Relaxed structures: amorphous C75H25 at 2.624 g/cm³

A learned potential made each cell by melting and quenching, and DFT then relaxed it at 0 K.

A cell of the glass, at a fixed density (90 C and 30 H atoms), relaxed in r2SCAN+rVV10:
120
Lattice="8.8926 0 0 0 8.8926 0 0 0 8.8926" pbc="T T T"
C 2.556 1.465 0.234
C 8.197 4.911 0.254
C 6.445 6.815 0.311
C 0.134 1.138 0.433
C 5.803 4.486 0.402
C 5.937 8.204 0.382
C 3.467 3.735 0.535
H 4.803 1.25 0.616
C 2.191 2.883 0.594
C 5.457 5.904 0.591
C 6.843 0.403 0.751
C 0.041 5.909 0.909
H 7.345 3.297 1.122
C 4.873 3.512 1.085
C 7.107 4.341 1.091
C 4.103 6.078 1.106
H 0.652 8.097 1.062
C 3.228 5.019 1.276
C 3.827 7.42 1.409
C 2.993 0.74 1.52
C 4.493 0.772 1.536
C 2.721 8.149 1.472
C 4.976 8.271 1.465
C 0.115 1.894 1.605
C 1.139 6.167 1.601
C 1.399 7.621 1.696
C 6.726 1.208 1.903
C 1.39 2.599 1.878
H 7.775 7.656 2.197
C 5.342 2.934 2.256
C 2.058 5.136 2.289
H 5.593 8.01 2.302
C 7.835 1.949 2.37
C 5.342 1.454 2.519
C 6.879 4.827 2.502
H 6.19 5.667 2.509
C 2.279 1.499 2.596
C 1.315 3.811 2.76
H 3.703 3.072 2.881
H 0.286 4.096 2.963
H 7.782 5.156 3.003
C 1.168 8.155 3.043
C 6.262 3.641 3.205
C 7.758 7.659 3.281
C 1.521 0.498 3.372
C 3.081 2.442 3.504
C 7.45 2.794 3.488
H 3.697 5.56 3.59
H 7.036 6.941 3.623
H 7.446 8.637 3.638
C 2.613 5.61 3.688
H 0.44 6.277 3.659
H 5.467 7.706 3.668
H 3.773 8.163 3.655
C 0.241 7.328 3.841
C 5.077 0.964 3.932
H 8.72 1.311 3.929
H 2.408 6.644 3.942
C 1.999 3.307 4.071
H 5.234 5.992 4.102
C 4.74 8.356 4.107
C 0.764 1.061 4.434
C 3.863 1.67 4.446
H 5.935 1.207 4.562
C 5.684 4.004 4.645
H 4.661 3.64 4.749
C 7.713 2.923 4.839
C 2.262 4.593 4.756
H 8.31 5.312 4.884
C 1.272 2.354 5.003
C 5.564 5.486 5.011
C 0.331 7.683 5.268
C 0.36 0.101 5.45
C 0.053 2.888 5.581
C 6.633 3.357 5.579
C 6.647 6.364 5.635
C 4.717 7.954 5.555
C 3.45 1.367 5.669
C 7.985 5.754 5.829
H 0.238 3.901 5.897
C 4.448 5.594 5.985
C 3.846 6.804 5.958
C 6.166 7.593 5.98
C 2.006 4.721 6.083
C 2.167 2.085 6.236
C 4.378 0.32 6.322
C 0.147 6.68 6.35
H 7.898 4.916 6.502
C 8.793 0.656 6.655
C 5.756 0.836 6.708
C 1.57 6.005 6.729
C 2.68 7.011 6.746
C 6.671 8.706 6.711
C 8.712 2.093 6.795
C 6.561 3.276 7.103
C 2.264 3.547 7.054
C 1.146 1.461 7.19
C 5.64 2.136 7.266
C 4.492 4.83 7.286
H 6.514 5.336 7.53
C 7.948 8.691 7.515
C 3.69 0.103 7.58
C 7.966 3.009 7.637
C 4.363 2.4 7.699
C 5.904 4.479 7.746
C 8.58 7.31 7.697
C 2.73 7.998 7.661
C 3.663 3.683 7.775
H 1.401 5.791 7.774
H 4.172 5.644 7.939
C 3.594 1.312 8.155
H 0.612 7.585 8.17
C 8.779 3.832 8.322
H 5.417 8.421 8.347
C 1.387 3.685 8.367
H 2 8.073 8.44
C 1.282 1.158 8.532
H 1.673 4.679 8.699
C 7.917 0.494 8.836
C 7.888 6.443 8.816

A cell of the glass, at a fixed density (90 C and 30 H atoms), relaxed in r2SCAN+rVV10:
120
Lattice="8.8926 0 0 0 8.8926 0 0 0 8.8926" pbc="T T T"
C 2.536 1.115 0.097
H 6.508 6.111 0.212
H 3.905 7.658 0.162
C 7.369 0.345 0.338
C 5.05 2.543 0.297
C 6.4 3.17 0.255
C 1.539 4.466 0.376
C 5.818 0.087 0.534
H 7.542 1.406 0.537
C 8.836 4.799 0.491
C 4.359 4.977 0.514
C 2.277 5.868 0.588
C 0.732 8.735 0.996
C 4.451 3.663 1.128
C 0.067 6.197 1.081
C 4.991 1.214 1.165
C 6.494 6.545 1.184
C 4.057 7.4 1.197
C 3.402 0.905 1.306
C 1.298 6.662 1.3
C 1.976 3.539 1.365
C 3.617 5.945 1.362
C 5.526 7.677 1.43
C 8.181 8.512 1.374
H 0.371 2.165 1.572
C 6.959 3.3 1.604
C 8.09 4.042 1.639
C 7.865 7.003 1.586
H 6.217 5.719 1.844
H 5.209 3.891 1.86
C 1.655 8.018 1.904
C 3.167 8.41 1.913
C 3.293 3.338 2.032
C 0.989 2.843 2.165
C 3.135 1.903 2.517
C 7.907 0.263 2.749
H 8.189 1.319 2.682
C 5.48 1.362 2.659
H 7.953 6.856 2.673
C 0.081 3.932 2.772
C 6.136 2.708 2.904
H 0.68 4.841 2.92
C 3.422 5.604 2.865
C 5.778 7.841 2.937
H 2.321 5.686 2.96
C 6.454 0.246 3.22
C 1.756 2.055 3.156
H 1.247 1.148 3.311
C 3.607 4.162 3.331
H 6.414 7.031 3.287
C 1.234 8.196 3.312
C 3.539 8.677 3.386
C 4.108 1.238 3.464
H 6.916 2.514 3.635
C 0.008 8.599 3.734
C 5.139 3.658 3.876
C 4.594 7.782 3.866
C 3.866 6.461 4.004
C 8.412 3.59 4.072
C 2.279 8.454 4.166
C 6.102 4.706 4.28
C 1.742 2.736 4.519
C 2.524 4.024 4.472
C 7.398 4.529 4.559
H 5.636 5.597 4.634
C 6.412 0.294 4.759
C 4.241 1.655 4.905
C 0.318 2.954 4.935
H 8.89 5.97 5.04
H 6.437 1.312 5.138
H 7.401 7.423 5.076
C 5.173 8.45 5.144
C 8.76 8.873 5.104
C 4.811 2.835 5.176
C 3.305 6.161 5.199
H 2.216 2.097 5.258
C 2.339 5.035 5.375
C 8.111 5.387 5.55
C 7.462 8.43 5.48
C 2.086 8.737 5.515
H 5.822 6.514 5.664
C 4.316 0.545 5.921
H 7.46 6.086 6.048
C 0.842 0.144 6.053
C 5.282 7.332 6.092
H 7.617 2.728 6.309
C 8.682 3.002 6.317
C 3.833 7.009 6.31
H 5.939 5.046 6.449
H 1.411 7.094 6.4
C 3.2 8.498 6.369
H 3.747 3.851 6.483
C 4.69 3.347 6.643
C 8.775 4.518 6.639
C 1.355 4.995 6.685
C 7.257 8.369 6.925
C 1.334 6.435 7.24
C 4.859 0.953 7.272
C 5.566 4.437 7.251
C 5.98 7.748 7.314
C 0.487 2.228 7.416
C 1.886 2.694 7.411
H 2.912 8.649 7.391
C 0.431 0.691 7.495
C 3.71 6.308 7.585
C 2.008 4.082 7.676
C 7.955 0.139 7.836
C 4.399 2.279 7.785
H 3.036 4.315 7.812
H 0.416 6.706 7.751
H 7.708 5.828 7.902
C 2.92 2.011 8.003
C 8.018 4.793 8.035
H 6.122 6.901 7.954
C 5.351 8.867 8.035
C 6.736 3.978 8.116
C 4.644 5.327 8.134
C 2.492 6.431 8.14
H 0.02 2.559 8.359
C 1.265 0.464 8.796

A cell of the glass, at a fixed density (90 C and 30 H atoms), relaxed in r2SCAN+rVV10:
120
Lattice="8.8926 0 0 0 8.8926 0 0 0 8.8926" pbc="T T T"
C 1.771 3.508 0.065
C 4.511 4.037 0.061
C 4.727 0.031 0.353
H 6.586 1.972 0.549
C 3.275 6.111 0.466
C 5.915 6.184 0.55
C 7.198 2.841 0.819
H 0.404 0.235 0.9
H 1.783 1.012 0.916
C 8.616 2.434 0.854
C 2.588 2.913 0.962
H 8.317 5.236 0.968
H 4.932 6.362 0.963
C 7.342 8.347 1.193
C 3.83 3.604 1.296
C 0.644 7.03 1.319
C 6.937 6.846 1.506
C 8.855 8.388 1.549
C 4.9 0.198 1.691
C 1.921 1.795 1.661
C 2.791 5.752 1.677
C 8.303 6.072 1.654
C 0.55 2.25 2.026
C 6.385 0.341 2.122
C 6.795 3.159 2.204
H 5.86 3.714 2.233
H 4.318 7.098 2.246
H 2.448 7.747 2.21
H 4.552 2.519 2.302
C 3.215 4.463 2.278
C 1.897 6.803 2.273
C 6.701 1.749 2.786
C 3.931 0.551 2.879
C 2.474 1.179 2.892
C 0.332 3.3 2.901
C 0.15 8.749 2.944
C 7.862 3.892 3.049
H 4.746 5.589 3.028
C 6.3 7.004 2.978
C 8.194 5.438 3.059
C 4.833 6.675 3.085
H 7.692 1.608 3.179
C 4.435 1.933 3.241
C 2.672 3.783 3.392
C 6.584 8.437 3.425
C 1.217 0.594 3.492
C 1.276 4.087 3.506
C 3.094 2.355 3.746
C 1.673 6.494 3.701
C 7.078 6.093 3.832
C 7.993 8.663 3.85
C 5.735 1.767 3.931
C 0.654 5.417 3.907
H 6.412 5.362 4.27
C 4.131 7.197 4.315
C 4.229 8.737 4.29
H 5.482 3.786 4.423
C 5.664 0.266 4.454
C 7.501 3.552 4.452
C 2.698 6.73 4.645
C 0.724 1.119 4.712
H 7.492 6.661 4.655
C 6.163 2.981 4.763
C 8.281 0.658 4.91
C 2.929 1.952 5.228
H 4.722 6.884 5.179
H 3.788 3.866 5.252
C 0.143 5.244 5.277
H 2.433 8.828 5.345
C 1.467 1.955 5.45
C 3.376 0.425 5.487
C 8.242 4.052 5.454
H 0.798 8.15 5.54
C 6.132 0.269 5.845
C 7.388 0.947 5.901
H 1.951 4.57 5.891
C 3.493 3.147 6.033
C 2.39 6.882 6.015
C 0.044 6.295 6.115
C 6.046 2.905 6.247
H 6.573 5.28 6.175
H 6.301 6.973 6.236
C 1.024 7.396 6.284
H 4.452 5.334 6.362
C 1.051 2.746 6.563
C 8.442 3.211 6.644
C 2.179 3.819 6.647
C 7.347 2.135 6.746
H 6.287 3.899 6.67
H 7.826 8.328 6.741
C 4.711 2.786 6.78
C 6.621 6.134 6.845
C 5.363 0.009 6.939
C 3.922 8.667 6.886
C 3.383 7.074 7.074
C 4.307 5.869 7.302
C 7.983 6.399 7.269
H 1.172 2.068 7.429
C 8.094 7.875 7.678
C 0.695 7.992 7.684
H 1.044 0.131 7.776
H 7.225 1.832 7.775
C 8.8 5.354 7.916
C 5.689 5.95 7.946
C 8.357 3.966 7.972
C 2.213 4.537 8.012
C 4.577 2.692 8.186
C 1.181 5.644 8.196
C 3.589 5.066 8.342
C 5.859 8.819 8.293
H 3.632 2.201 8.38
C 3.453 8.767 8.445
H 2.725 0.653 8.622
H 5.352 2.106 8.636
C 2.841 7.317 8.55
C 7.07 3.917 8.74
C 1.335 7.049 8.687
C 7.134 8.489 8.652
C 0.403 3.194 8.864
C 5.893 4.755 8.854

A cell of the glass, at a fixed density (90 C and 30 H atoms), relaxed in r2SCAN+rVV10:
120
Lattice="8.8926 0 0 0 8.8926 0 0 0 8.8926" pbc="T T T"
C 4.683 0.495 0.003
H 4.009 3.431 0.023
C 5.952 1.039 0.18
C 2.1 5.094 0.152
C 7.348 4.018 0.388
H 0.89 8.46 0.39
C 4.815 3.757 0.681
C 0.873 4.641 0.669
C 1.747 0.052 0.798
H 0.604 6.93 0.776
C 8.091 1.535 0.875
C 3.277 5.717 0.878
C 7.119 7.462 0.911
C 2.837 8.172 1.055
H 7.679 8.352 1.158
C 4.198 8.734 1.197
C 6.699 1.429 1.29
H 5.049 2.893 1.333
H 7.328 3.98 1.464
H 2.336 3.212 1.632
C 2.56 6.844 1.637
C 1.491 1.103 1.665
C 0.312 1.862 1.724
C 4.273 4.817 1.655
C 1.068 6.691 1.724
H 4.125 0.736 1.835
H 5.108 5.457 1.917
C 0.646 5.277 1.992
C 6.193 7.118 2.036
H 8.467 5.346 2.101
C 5.022 7.832 2.067
C 6.062 1.878 2.397
H 8.385 7.684 2.423
C 2.656 3.204 2.673
C 2.395 0.885 2.839
C 0.486 7.535 2.792
H 0.867 8.527 2.877
C 0.217 2.59 2.995
C 3.649 4.303 2.962
H 7.644 4.422 2.956
C 3.174 1.922 3.1
C 2.956 6.919 3.098
C 4.126 7.777 3.229
C 1.253 4.887 3.303
H 7.846 0.154 3.431
C 6.669 6.348 3.429
C 6.639 2.441 3.539
C 1.407 3.397 3.529
C 2.766 5.455 3.63
C 2.838 8.523 3.569
C 5.541 1.334 3.731
C 7.045 4.845 3.734
C 8.062 2.335 3.83
C 4.266 2.017 4.077
C 4.518 3.606 4.08
C 6.034 3.745 4.081
C 5.893 0.04 4.177
H 4.854 5.777 4.25
C 0.309 6.966 4.174
C 7.303 8.542 4.228
C 7.683 7.1 4.269
C 5.585 6.538 4.445
C 4.918 7.832 4.428
C 0.534 5.453 4.464
C 8.053 5.004 4.987
H 7.722 0.014 5.147
H 8.872 0.978 5.089
C 1.556 3.357 5.088
H 6.187 3.66 5.133
C 2.89 8.891 5.104
C 8.355 1.914 5.197
C 2.95 5.301 5.175
C 3.663 1.496 5.387
C 3.828 3.985 5.465
C 1.538 4.939 5.507
C 0.671 7.652 5.47
C 7.589 6.327 5.608
C 3.936 7.841 5.573
C 2.866 2.818 5.779
C 1.544 8.699 5.811
C 0.387 2.821 5.859
C 6.143 6.483 5.916
C 3.659 6.406 6.027
C 7.137 1.959 6.081
H 6.345 8.876 6.15
C 8.226 3.968 6.181
C 4.986 5.712 6.331
C 8.575 7.143 6.362
H 6.069 7.469 6.351
C 4.853 4.392 6.501
H 4.419 8.21 6.463
C 6.212 0.939 6.609
C 4.693 1.352 6.617
C 7.04 3.192 6.565
C 1.018 0.599 6.887
C 1.149 5.132 6.893
H 4.787 2.371 7.009
C 1.061 2.103 7.078
C 2.409 2.695 7.202
C 5.928 3.767 7.302
C 8.88 4.576 7.339
C 3.116 6.52 7.462
H 3.06 0.218 7.619
H 2.612 7.488 7.559
C 8.323 7.686 7.605
C 0.016 0.089 7.688
C 4.055 0.605 7.722
H 2.372 3.631 7.697
C 2.101 5.554 7.771
H 3.017 2.088 7.855
C 6.759 0.932 7.995
H 0.503 2.306 7.982
H 6.862 6.187 8.141
H 4.824 5.589 8.355
C 8.077 0.969 8.464
C 7.365 7.057 8.537
C 4.086 6.323 8.612
C 6.063 3.934 8.699
C 8.629 4.394 8.718
H 4.66 7.198 8.839

A cell of the glass, at a fixed density (90 C and 30 H atoms), relaxed in r2SCAN+rVV10:
120
Lattice="8.8926 0 0 0 8.8926 0 0 0 8.8926" pbc="T T T"
C 7.204 5.951 0.011
C 3.377 6.284 0.095
C 8.868 8.801 0.108
C 6.897 2.677 0.267
H 0.018 4.486 0.314
H 2.711 2.001 0.377
C 7.462 8.873 0.412
H 4.351 1.392 0.641
H 2.576 4.863 0.585
C 4.752 6.069 0.592
H 5.989 2.282 0.701
C 0.295 3.522 0.705
C 1.029 6.439 0.752
C 4.898 7.579 0.818
C 7.894 2.93 1.13
C 2.584 3.905 1.083
C 2.43 6.788 1.109
C 2.383 8.397 1.06
C 0.968 8.867 1.147
C 7.658 6.235 1.358
H 4.485 3.071 1.472
C 7.066 0.31 1.678
C 0.09 6.619 1.732
C 1.292 3.827 1.795
C 4.659 5.182 1.832
C 3.829 3.829 1.903
C 4.649 8.45 1.962
C 3.313 0.004 2.122
C 0.65 0.836 2.135
H 1.051 4.798 2.211
C 5.744 0.403 2.274
C 5.961 4.798 2.281
C 6.898 5.808 2.413
C 8.116 0.952 2.514
C 2.83 6.448 2.547
C 7.807 2.475 2.576
C 1.648 1.586 2.731
C 2.991 1.143 2.787
C 4.058 6.007 2.894
C 1.284 2.974 3.04
C 5.488 1.518 3.161
C 0.494 6.849 3.188
C 6.544 2.673 3.292
C 5.9 3.912 3.337
C 3.669 3.367 3.427
C 8.789 3.13 3.525
C 4.041 1.853 3.592
H 8.542 4.188 3.58
C 1.891 6.579 3.578
C 8.087 0.242 3.825
C 7.052 6.125 3.78
C 2.281 3.514 3.984
C 4.711 4.114 4.195
H 2.041 4.534 4.242
C 8.353 6.496 4.229
C 8.818 7.911 4.152
C 4.585 5.666 4.27
H 3.948 8.29 4.392
H 2.349 8.831 4.43
C 6.398 1.822 4.459
H 8.669 2.7 4.513
H 5.625 8.56 4.602
C 6.03 6.062 4.707
C 7.382 0.835 4.796
H 1.165 1.118 4.832
H 2.193 2.92 4.881
C 2.248 6.331 4.874
C 4.661 8.797 5.025
C 4.272 1.354 5.099
C 1.68 0.223 5.23
H 0.168 4.792 5.296
C 3.656 6.163 5.342
C 0.69 8.061 5.443
C 5.442 2.207 5.532
C 8.82 5.837 5.48
H 3.935 7.179 5.515
C 4.981 3.629 5.587
H 7.702 3.64 5.933
H 5.875 4.153 5.885
C 1.209 6.594 5.857
H 4.667 8.407 6.045
C 7.494 0.386 6.129
H 2.889 3.976 6.15
C 6.397 6.034 6.114
H 2.782 2.366 6.198
C 3.408 1.492 6.305
H 1.129 2.92 6.313
C 2.375 0.52 6.436
H 8.144 2.044 6.381
C 7.762 5.938 6.531
C 8.643 8.455 6.522
C 3.861 4.05 6.622
C 3.986 5.593 6.731
C 8.011 3.037 6.788
H 8.099 7.534 6.753
C 6.552 0.621 7.044
C 5.778 1.85 6.971
C 0.561 3.376 7.127
H 0.784 4.426 7.078
C 5.426 5.908 7.149
C 1.645 6.342 7.286
C 4.331 1.779 7.512
C 1.926 0.107 7.642
H 6.244 3.868 7.624
C 6.781 2.926 7.689
C 2.989 6.158 7.676
C 0.508 8.726 7.742
H 6.804 7.651 7.766
C 3.834 3.181 7.925
C 8.164 5.979 7.894
C 6.5 8.593 8.174
C 0.656 6.254 8.28
C 1.051 2.847 8.436
H 0.802 1.803 8.461
C 5.819 5.808 8.482
C 4.197 0.772 8.638
H 4.566 3.614 8.606
C 2.821 0.149 8.711
C 5.132 8.488 8.682
C 2.551 2.973 8.807

A cell of the glass, at a fixed density (90 C and 30 H atoms), relaxed in r2SCAN+rVV10:
120
Lattice="8.8926 0 0 0 8.8926 0 0 0 8.8926" pbc="T T T"
C 7.277 7.529 0.007
C 0.25 2.035 0.059
C 6.296 2.584 0.145
C 4.829 2.325 0.162
C 1.258 5.091 0.188
C 4.393 7.431 0.289
C 8.535 0.68 0.504
C 8.344 6.746 0.693
H 6.513 7.755 0.735
C 4.441 8.822 0.671
H 2.147 1.844 0.903
H 8.646 3.946 0.887
C 4.423 5.137 0.929
C 0.792 8.782 1.079
C 8.631 2.919 1.213
H 7.894 5.897 1.204
H 6.571 0.394 1.296
C 4.33 6.484 1.294
C 7.185 2.446 1.409
H 3.264 2.636 1.497
C 4.338 2.688 1.536
C 7.458 0.928 1.566
C 1.384 5.224 1.713
C 0.304 7.514 1.724
H 1.303 0.504 1.813
H 6.635 4.841 1.766
C 1.477 6.649 1.941
C 4.572 0.314 2.029
C 4.62 4.123 2
H 0.389 4.934 2.098
C 4.803 1.595 2.382
H 2.482 8.289 2.424
C 0.495 2.639 2.492
C 6.027 4.37 2.538
C 2.265 4.416 2.603
C 3.972 6.91 2.703
C 2.479 7.251 2.734
C 6.669 2.993 2.761
C 1.723 3.183 2.92
C 7.848 0.507 2.994
C 8.567 8.002 3.104
C 3.664 4.518 3.188
C 4.529 8.295 3.178
C 0.047 1.545 3.437
C 5.766 1.919 3.428
H 7.544 3.165 3.373
C 6.516 6.789 3.587
C 7.848 6.834 3.617
C 5.825 5.419 3.713
C 4.323 5.811 3.696
C 2.678 2.489 3.75
C 1.225 0.733 3.853
C 2.533 1.105 3.921
C 6.613 0.559 3.973
C 5.773 8.065 3.969
C 0.775 8.298 4.119
C 8.618 5.766 4.233
C 1.862 7.293 4.157
C 3.665 0.143 4.302
H 8.493 2.013 4.316
C 3.704 3.417 4.275
C 4.961 2.567 4.519
H 1.765 5.172 4.534
C 1.158 6.056 4.74
C 7.938 4.735 4.8
H 1.064 2.611 4.92
C 6.401 4.718 4.965
C 3.051 7.731 4.965
C 4.081 6.465 5.059
H 0.275 8.285 5.106
C 4.498 1.305 5.25
C 5.868 3.362 5.399
C 6.971 0.611 5.49
C 5.21 7.441 5.501
H 7.849 1.208 5.74
H 1.774 3.954 5.721
C 0.963 3.251 5.757
C 8.522 3.847 5.81
C 3.59 4.015 5.771
H 7.233 8.492 5.801
H 7.877 2.99 5.896
H 6.268 5.339 5.852
H 6.098 6.982 5.924
H 1.561 0.89 6.067
C 3.887 5.332 6.096
C 5.732 1.185 6.209
C 1.102 6.335 6.213
C 2.886 8.087 6.371
C 3.628 1.486 6.479
C 6.083 2.652 6.54
H 1.066 2.65 6.642
C 2.422 0.603 6.689
C 4.414 8.06 6.783
C 3.476 2.947 6.884
H 8.073 6.733 6.858
C 1.939 7.128 6.929
C 8.281 4.668 7.004
C 8.851 5.996 7.111
C 4.746 0.599 7.22
H 1.737 4.792 7.176
C 4.248 5.693 7.477
H 8.517 8.606 7.464
C 6.672 3.07 7.807
C 4.46 7.031 7.846
H 7.032 0.521 7.921
C 7.397 4.282 7.903
H 8.697 2.337 8.011
C 2.056 0.678 8.11
C 2.547 3.116 8.132
C 4.052 3.307 8.218
C 1.817 4.348 8.155
H 6.768 6.902 8.165
C 1.503 7.269 8.25
C 7.838 8.798 8.297
C 4.343 4.736 8.491
C 0.465 6.271 8.548
C 4.667 0.895 8.643
H 7.166 4.908 8.748
C 1.799 1.954 8.766
C 1.633 8.501 8.824
